Relaxed surfaces of CoNi2Ga7 (I4/mmm)

Miller indices refer to the conventional cell with roughly a = 8.4 Å, c = 8.4 Å. A slab's termination, or an adsorbate's site, needn't be the most stable one. Unless it was free, the lattice is the bulk crystal's, which may come from another functional.

A (110) slab (8 Co, 56 Ga and 16 Ni atoms), relaxed in r2SCAN:
80
Lattice="8.3133 0 0 0 11.8445 0 0 0 25.8645" pbc="T T F"
Ga 2.078 2.961 7.374
Ga 6.235 2.961 7.374
Ni 4.157 2.144 7.937
Ni 0 3.778 7.937
Ga 2.836 0.131 8.133
Ga 5.477 0.131 8.133
Ga 1.321 5.791 8.133
Ga 6.992 5.791 8.133
Ni 0 7.805 8.068
Ni 4.157 9.962 8.068
Ga 0 1.508 8.556
Ga 4.157 4.415 8.556
Ga 4.157 7.669 8.657
Ga 0 10.098 8.657
Co 2.917 5.94 9.902
Co 5.396 5.94 9.902
Co 1.239 11.827 9.902
Co 7.074 11.827 9.902
Ga 1.384 7.789 10.001
Ga 6.93 7.789 10.001
Ga 2.773 9.978 10.001
Ga 5.54 9.978 10.001
Ga 2.796 1.916 10.055
Ga 5.518 1.916 10.055
Ga 1.361 4.006 10.055
Ga 6.952 4.006 10.055
Ga 0 1.452 11.455
Ga 4.157 4.471 11.455
Ga 4.157 7.369 11.464
Ga 0 10.398 11.464
Ga 2.801 0.003 11.868
Ga 5.513 0.003 11.868
Ga 1.356 5.919 11.868
Ga 6.957 5.919 11.868
Ni 0 7.985 12.025
Ni 4.157 9.782 12.025
Ni 4.157 2.084 12.076
Ni 0 3.838 12.076
Ga 2.078 8.883 12.904
Ga 6.235 8.883 12.904
Ga 2.078 2.961 12.96
Ga 6.235 2.961 12.96
Ni 0 2.062 13.839
Ni 4.157 3.86 13.839
Ni 4.157 8.006 13.789
Ni 0 9.761 13.789
Ga 2.801 5.926 13.997
Ga 5.513 5.926 13.997
Ga 1.356 11.841 13.997
Ga 6.957 11.841 13.997
Ga 4.157 1.447 14.401
Ga 0 4.476 14.401
Ga 0 7.374 14.41
Ga 4.157 10.393 14.41
Ga 2.796 7.838 15.809
Ga 5.518 7.838 15.809
Ga 1.361 9.929 15.809
Ga 6.952 9.929 15.809
Ga 1.384 1.867 15.863
Ga 6.93 1.867 15.863
Ga 2.773 4.056 15.863
Ga 5.54 4.056 15.863
Co 2.917 0.017 15.963
Co 5.396 0.017 15.963
Co 1.239 5.905 15.963
Co 7.074 5.905 15.963
Ga 4.157 1.746 17.207
Ga 0 4.176 17.207
Ga 0 7.43 17.308
Ga 4.157 10.337 17.308
Ga 2.836 6.053 17.731
Ga 5.477 6.053 17.731
Ga 1.321 11.713 17.731
Ga 6.992 11.713 17.731
Ni 0 1.882 17.797
Ni 4.157 4.04 17.797
Ni 4.157 8.066 17.928
Ni 0 9.7 17.928
Ga 2.078 8.883 18.491
Ga 6.235 8.883 18.491

A (110) slab (4 Co, 28 Ga and 8 Ni atoms), relaxed in r2SCAN with the first 14 atoms held:
40
Lattice="7.2354 0 0 -2.4595 6.8045 0 0 0 24.9795" pbc="T T F"
Ga 6.026 0.849 11.448
Ga -1.25 5.956 11.448
Ga 1.612 2.297 11.849
Ga 3.164 4.508 11.849
Ni 4.087 2.21 12.047
Ni 0.689 4.595 12.047
Ga 3.618 0 12.932
Ga -1.23 3.402 12.932
Ni 5.536 1.193 13.817
Ni -0.76 5.612 13.817
Ga 0.776 1.105 14.015
Ga 4 5.699 14.015
Ga 3.597 2.554 14.416
Ga 1.179 4.251 14.416
Ga 3.618 0 7.348
Ga -1.23 3.402 7.348
Ni 4.07 2.222 7.911
Ni 0.706 4.583 7.911
Ga 1.627 2.318 8.084
Ga 3.149 4.487 8.084
Ga 5.93 0.916 8.605
Ga -1.155 5.889 8.605
Co 0.71 1.011 9.903
Co 4.066 5.794 9.903
Ga 3.146 1.207 10.01
Ga 0.065 3.369 10.01
Ga 4.71 3.435 10.01
Ga 1.629 5.598 10.01
Ga 2.354 0.033 15.841
Ga -0.769 2.225 15.841
Ga 5.545 4.579 15.841
Ga 2.422 6.771 15.841
Co 1.681 2.395 15.97
Co 3.095 4.41 15.97
Ga 3.741 2.453 17.292
Ga 1.035 4.352 17.292
Ga 0.763 1.087 17.693
Ga 4.013 5.717 17.693
Ni 5.615 1.137 17.819
Ni -0.839 5.667 17.819

A (111) slab (10 Co, 70 Ga and 20 Ni atoms), relaxed in r2SCAN:
100
Lattice="11.8007 0 0 5.8565 10.2449 0 0 0 25.8813" pbc="T T F"
Ga 0.09 0.052 7.27
Co 2.089 1.212 7.711
Ni 9.858 1.238 7.756
Ga 11.823 4.882 7.823
Ga 10.106 7.841 7.823
Ni 5.967 7.944 7.756
Ga 13.618 7.901 7.858
Ga 4.317 0.756 8.176
Ga 7.627 0.762 8.174
Ga 2.799 3.373 8.176
Ga 9.118 3.399 8.183
Ga 4.447 6.243 8.174
Ga 7.476 6.229 8.183
Ga 11.896 2.36 8.484
Ga 7.953 9.156 8.484
Ga 15.771 9.15 8.48
Ni 13.918 5.676 8.641
Ni 11.835 9.266 8.641
Co 9.796 5.684 8.657
Ga 6 3.481 9.473
Ga 11.839 6.869 9.473
Ni 5.985 1.098 9.953
Ni 3.924 4.651 9.953
Co 8.023 4.655 9.957
Ga 1.92 1.114 10.094
Ga 10.039 1.097 10.16
Ga 5.934 8.171 10.16
Ga 10.381 4.343 10.59
Ga 13.384 4.342 10.611
Ga 8.923 6.857 10.59
Ga 14.797 6.856 10.61
Ga 13.295 9.444 10.61
Ga 10.411 9.465 10.611
Ga 4.058 2.355 10.929
Ga 7.913 2.375 10.912
Ga 5.989 5.691 10.912
Ni 11.892 2.469 10.988
Ni 8.045 9.098 10.988
Co 15.662 9.088 10.974
Ga 0.083 0.048 11.687
Ga 11.894 6.901 11.992
Ga 7.905 4.587 12.427
Ga 5.979 1.276 12.457
Ni 11.889 4.487 12.508
Ga 4.075 4.558 12.457
Ni 9.796 8.095 12.508
Co 13.949 8.094 12.515
Ga 8.991 0.053 12.928
Ga 10.441 2.596 12.941
Ga 4.508 7.779 12.928
Ga 7.436 7.776 12.941
Ga 3.029 0.074 12.953
Ga 1.568 2.593 12.953
Co 3.927 2.279 13.366
Ni 8.081 2.278 13.374
Ga 13.802 5.814 13.424
Ni 5.988 5.885 13.374
Ga 11.897 9.097 13.424
Ga 9.971 5.786 13.455
Ga 5.983 3.471 13.889
Ga 0.136 0.079 14.195
Co 2.214 1.285 14.907
Ni 9.831 1.274 14.893
Ni 5.985 7.903 14.893
Ga 11.888 4.682 14.97
Ga 9.964 7.997 14.97
Ga 13.818 8.018 14.952
Ga 4.581 0.928 15.271
Ga 7.465 0.908 15.27
Ga 3.079 3.517 15.271
Ga 8.954 3.515 15.292
Ga 4.493 6.031 15.27
Ga 7.495 6.029 15.292
Ga 11.942 2.201 15.722
Ga 7.837 9.276 15.722
Ga 15.957 9.259 15.787
Co 9.854 5.717 15.924
Ni 13.953 5.721 15.928
Ni 11.892 9.274 15.928
Ga 6.038 3.503 16.409
Ga 11.876 6.891 16.408
Ni 6.041 1.106 17.24
Ni 3.958 4.696 17.24
Co 8.081 4.689 17.224
Ga 2.106 1.222 17.401
Ga 9.924 1.216 17.397
Ga 5.981 8.012 17.397
Ga 10.401 4.143 17.698
Ga 13.43 4.129 17.707
Ga 8.758 6.974 17.698
Ga 15.077 6.999 17.705
Ga 10.25 9.61 17.707
Ga 13.559 9.616 17.705
Ga 4.259 2.471 18.024
Ni 11.909 2.429 18.125
Ga 7.771 2.531 18.058
Ga 6.054 5.49 18.058
Ni 8.019 9.134 18.125
Co 15.788 9.16 18.17
Ga 0.129 0.075 18.611

A (211) slab (6 Co, 42 Ga and 12 Ni atoms), relaxed in r2SCAN:
60
Lattice="7.2354 0 0 -0.0716 11.8005 0 0 0 24.2571" pbc="T T F"
Ga 0.241 5.965 7.234
Ga 5.504 3.622 7.486
Ga 1.394 1.582 7.945
Ga 3.031 4.156 7.884
Ga 1.34 10.347 8.008
Ni 3.191 0.083 8.143
Co 0.639 3.887 8.177
Ga 3.036 7.742 8.313
Ni 0.707 7.991 8.28
Ga 5.63 0.058 8.368
Ga 5.685 7.563 8.9
Co 6.546 2.103 9.151
Ni 6.547 9.795 9.175
Ga 4.077 9.913 9.229
Ga 4.098 2.008 9.322
Ga 1.679 5.799 9.407
Ni 4.123 5.886 9.425
Ga 6.241 4.656 9.771
Ga 7.226 0.066 10.386
Ga 1.2 2.917 10.423
Ga 1.076 8.736 10.514
Ga 2.484 11.799 10.465
Ga 3.599 4.43 11.217
Ga 3.645 7.411 11.336
Ga 5.572 9.901 11.438
Ga 5.652 1.954 11.456
Ni 5.501 5.955 11.545
Co 3.103 9.732 11.526
Ni 3.158 2.103 11.598
Ga 0.709 5.986 11.752
Ga 4.067 11.788 12.505
Ni 6.581 0.019 12.712
Ni 1.689 3.87 12.659
Co 1.673 8.042 12.731
Ga 6.431 4.019 12.801
Ga 6.439 7.873 12.819
Ga 1.131 10.364 12.921
Ga 1.249 1.544 13.04
Ga 3.7 9.038 13.743
Ga 3.647 3.057 13.834
Ga 2.292 5.976 13.792
Ga 4.856 5.908 13.871
Ga 5.842 1.318 14.486
Ni 0.724 0.088 14.832
Ga 3.169 0.174 14.85
Ga 0.75 3.966 14.935
Ga 0.699 7.862 15.028
Co 5.537 3.871 15.106
Ni 5.464 7.98 15.082
Ga 6.326 10.211 15.357
Ga 6.453 5.916 15.889
Ga 1.74 10.033 15.944
Ni 4.069 9.783 15.977
Co 4.209 2.087 16.08
Ni 1.657 5.891 16.114
Ga 3.436 7.428 16.249
Ga 3.454 4.391 16.312
Ga 1.817 1.817 16.373
Ga 6.579 2.352 16.771
Ga 4.607 0.009 17.023

A (321) slab (10 Co, 70 Ga and 20 Ni atoms), relaxed in r2SCAN:
100
Lattice="7.2354 0 0 -2.5311 18.0127 0 0 0 26.317" pbc="T T F"
Ga 5.496 2.859 7.643
Ni 0.74 17.237 7.659
Ga 1.443 0.734 7.8
Ga 0.299 5.166 7.784
Ga 3.125 17.192 7.81
Ga 3.038 3.283 8.142
Ni 3.961 14.97 8.347
Co 0.646 2.958 8.369
Ga 3.631 12.689 8.412
Ga 1.604 15.078 8.405
Co 6.532 1.021 8.971
Ga 4.107 0.92 9.145
Ga 3.033 6.7 9.22
Ni 0.7 6.948 9.212
Ga -1.319 14.085 9.278
Ga 1.362 9.266 9.351
Ga 5.672 6.43 9.71
Ni 3.113 10.818 9.662
Ga 4.7 16.792 9.815
Ga 1.67 4.609 9.938
Ga 5.544 10.776 9.875
Ga 1.209 12.166 9.881
Ga 0.007 16.746 9.861
Ni 4.127 4.674 9.973
Ga 6.252 3.454 10.064
Ga 1.168 1.615 10.416
Ni -0.714 8.575 10.381
Ga 4.052 8.701 10.488
Co 0.675 14.495 10.502
Ga 3.088 14.732 10.628
Ga 5.668 0.418 11.222
Co -0.758 12.594 11.165
Ga 4.036 12.434 11.335
Ni 3.158 0.573 11.383
Ga 3.622 2.924 11.482
Ga 1.06 7.279 11.547
Ga 2.463 10.278 11.994
Ga -0.128 10.355 11.962
Ga -1.257 14.809 12.042
Ga 1.54 16.363 11.979
Ni 5.521 4.364 12.077
Ga 3.639 5.81 12.11
Ni 4.028 16.337 12.166
Ga 0.724 4.335 12.297
Ga 5.56 8.214 12.624
Ga 1.129 13.224 12.571
Ga -1.281 17.722 12.639
Co 3.098 8.048 12.722
Ni 1.698 2.094 12.754
Ga 6.429 2.211 12.905
Ga -1.653 12.004 13.412
Co 1.678 6.167 13.595
Ni 3.078 12.12 13.563
Ga 3.647 0.991 13.746
Ga -0.784 6.001 13.693
Ga 3.526 14.506 13.678
Ga 4.052 9.88 14.02
Ga 1.137 8.405 14.207
Ni -0.745 9.85 14.24
Ni -1.783 15.891 14.151
Ga 2.312 3.937 14.323
Ga 0.705 15.864 14.338
Ga 3.502 17.418 14.275
Ga 4.903 3.859 14.355
Ga 3.716 6.936 14.77
Ga 1.154 11.29 14.835
Ni 1.617 13.641 14.934
Ga 0.74 1.781 14.982
Ga -0.892 13.796 15.095
Co 5.534 1.62 15.152
Ga -0.843 17.495 15.689
Ga 0.724 5.514 15.829
Co 1.569 17.732 15.815
Ni 5.489 5.64 15.936
Ga 3.608 12.599 15.901
Ni 0.649 9.541 16.344
Ga -1.476 10.761 16.253
Ga 3.567 2.049 16.436
Ga 6.467 3.439 16.442
Ga 3.106 9.606 16.379
Ga 4.78 15.435 16.502
Ga 2.237 15.482 16.455
Ga -0.897 7.785 16.607
Ni 1.663 3.397 16.655
Ga 6.095 0.13 17.039
Ga 3.414 4.949 16.966
Ni 4.076 7.267 17.105
Ga 1.743 7.514 17.097
Ga 0.669 13.295 17.171
Co -1.756 13.194 17.346
Ga 1.144 1.526 17.905
Co 4.13 11.257 17.948
Ga 0.641 17.15 17.912
Ni -1.716 17.257 17.97
Ga 1.738 10.932 18.175
Ga 4.477 9.049 18.533
Ga 3.333 13.481 18.517
Ga -0.88 15.036 18.507
Ga -0.72 11.356 18.674
Ni 1.505 14.99 18.658

A (112) slab (6 Co, 42 Ga and 12 Ni atoms), relaxed in r2SCAN:
60
Lattice="7.2354 0 0 0 11.8445 0 0 0 24.2799" pbc="T T F"
Ga 4.695 11.772 7.267
Ga 6.554 2.252 7.424
Ga 1.75 1.681 7.982
Ga 3.447 4.357 7.997
Ga 3.474 7.391 8.05
Co 1.663 5.875 8.121
Ni 4.171 2.034 8.2
Ga 6.504 5.891 8.349
Ni 4.13 9.756 8.298
Ga 1.79 10.062 8.297
Ga 6.38 10.207 8.98
Ni 5.573 3.818 9.167
Ga 0.775 7.842 9.235
Ni 5.539 7.948 9.187
Ga 0.804 3.946 9.305
Ga 3.18 0.054 9.435
Co 0.729 0.018 9.466
Ga 5.894 1.284 9.773
Ga 2.328 5.928 10.407
Ga 4.911 5.889 10.421
Ga 3.724 2.991 10.473
Ga 3.791 9.006 10.519
Ga 1.281 1.501 11.249
Ga 1.214 10.337 11.306
Ga 6.494 4.023 11.494
Ga 6.491 7.825 11.469
Ni 1.762 3.836 11.588
Ni 1.772 8.013 11.561
Co 6.629 11.829 11.557
Ga 4.212 11.827 11.763
Ga 0.778 5.94 12.517
Ni 3.228 2.086 12.692
Co 5.597 5.938 12.723
Ni 3.218 9.754 12.719
Ga 5.732 1.899 12.786
Ga 5.735 9.942 12.811
Ga 3.71 4.421 13.03
Ga 3.777 7.429 12.974
Ga 1.266 2.931 13.807
Ga 1.199 8.761 13.761
Ga 0.08 0.034 13.859
Ga 2.662 11.839 13.873
Ga 6.332 4.638 14.507
Ga 1.811 5.868 14.845
Co 4.262 5.904 14.814
Ga 4.186 1.976 14.975
Ga 4.216 9.924 15.045
Ni 6.653 2.104 15.113
Ni 6.687 9.819 15.093
Ga 5.846 7.56 15.3
Ga 5.723 0.031 15.931
Ga 3.201 7.705 15.983
Ni 0.861 8.011 15.982
Ni 0.82 3.889 16.08
Co 3.327 0.047 16.159
Ga 1.517 10.376 16.23
Ga 1.544 1.565 16.283
Ga 3.241 4.242 16.297
Ga 5.672 3.67 16.856
Ga 0.296 5.995 17.013
